Relaxed point defects in RbCsAgTeBr (Cmc21)

Each is one defect in a periodic cell, named by the atoms that it adds and removes. Nearby atoms may have rearranged, and its site needn't be the most stable one. Unless it was free, the lattice is the bulk crystal's, which may come from another functional.

One Br vacancy (Ag10Br9Cs10Rb10Te10, charge +1), relaxed in r2SCAN+rVV10:
49
Lattice="-9.4729 0 8.4531 -2.3682 9.7159 -8.4531 -2.3682 -9.7159 -8.4531" pbc="T T T"
Rb -4.744 -2.545 -12.707
Ag -4.741 4.767 -11.319
Br -4.737 0.125 -10.854
Br -9.49 0.032 -10.605
Te -4.734 -4.817 -9.887
Rb -2.374 -7.186 -8.465
Cs -7.122 -1.849 -8.521
Rb -4.729 2.477 -8.499
Rb -9.484 2.503 -8.445
Ag -9.466 -4.806 -7.119
Ag -4.74 -4.812 -7.099
Ag -7.109 4.902 -7.106
Ag -2.36 4.914 -7.106
Br -4.752 -0.059 -6.439
Br -9.741 -0.039 -6.384
Te -7.118 -4.856 -5.666
Te -4.729 4.839 -5.68
Te -9.467 4.895 -5.655
Te -2.37 -4.978 -5.645
Rb -4.719 -2.522 -4.274
Cs -7.109 1.842 -4.31
Cs -2.366 1.851 -4.265
Cs -4.88 -7.711 -4.155
Rb -9.445 -2.483 -4.223
Rb -7.095 7.218 -4.249
Cs -11.686 2.002 -4.136
Ag -11.836 -4.895 -2.886
Ag -7.136 -4.89 -2.88
Ag -9.451 4.814 -2.875
Ag -4.724 4.792 -2.902
Br -4.748 0.021 -2.195
Br -9.43 0.041 -2.123
Te -7.079 4.826 -1.45
Te -4.761 -4.861 -1.434
Te -9.485 -4.841 -1.419
Te -11.832 4.874 -1.426
Cs -2.487 -2.01 -0.181
Cs -9.359 7.703 -0.167
Cs -11.829 -1.847 -0.073
Cs -7.084 -1.844 -0.02
Rb -9.459 2.503 0.027
Rb -4.741 2.488 -0.027
Ag -9.474 -4.804 1.365
Br -9.453 -0.032 2.121
Br -4.46 -0.031 2.062
Te -9.464 4.88 2.791
Rb -9.51 -2.509 4.24
Cs -7.106 1.851 4.193
Br -9.471 -0.065 6.505
